Relaxed surfaces of ThAs2Al2Te2 (P-3m1)

Miller indices refer to the conventional cell with roughly a = 4.2 Å, c = 13.5 Å. A slab's termination, or an adsorbate's site, needn't be the most stable one. Unless it was free, the lattice is the bulk crystal's, which may come from another functional.

A (0001) slab (2 Al, 2 As, 2 Te and 1 Th atoms), relaxed in r2SCAN+rVV10:
7
Lattice="4.1856 0 0 -2.0928 3.6248 0 0 0 25.8402" pbc="T T F"
Te 0 2.417 7.727
Al 2.093 1.208 8.917
As 2.093 1.208 11.268
Th 0 0 12.92
As 0 2.417 14.572
Al 0 2.417 16.923
Te 2.093 1.208 18.113

A (0001) slab (4 Al, 4 As, 4 Te and 2 Th atoms), relaxed in r2SCAN+rVV10 with the first 8 atoms held:
14
Lattice="4.1856 0 0 -2.0928 3.6248 0 0 0 39.3614" pbc="T T F"
Th 0 0 12.92
As 0 2.417 14.542
Al 0 2.417 16.877
Te 2.093 1.208 18.03
Te 0 2.417 21.331
Al 2.093 1.208 22.485
As 2.093 1.208 24.819
Th 0 0 26.441
Te 0 2.417 7.727
Al 2.093 1.208 8.917
As 2.093 1.208 11.268
As 0 2.417 28.094
Al 0 2.417 30.444
Te 2.093 1.208 31.635
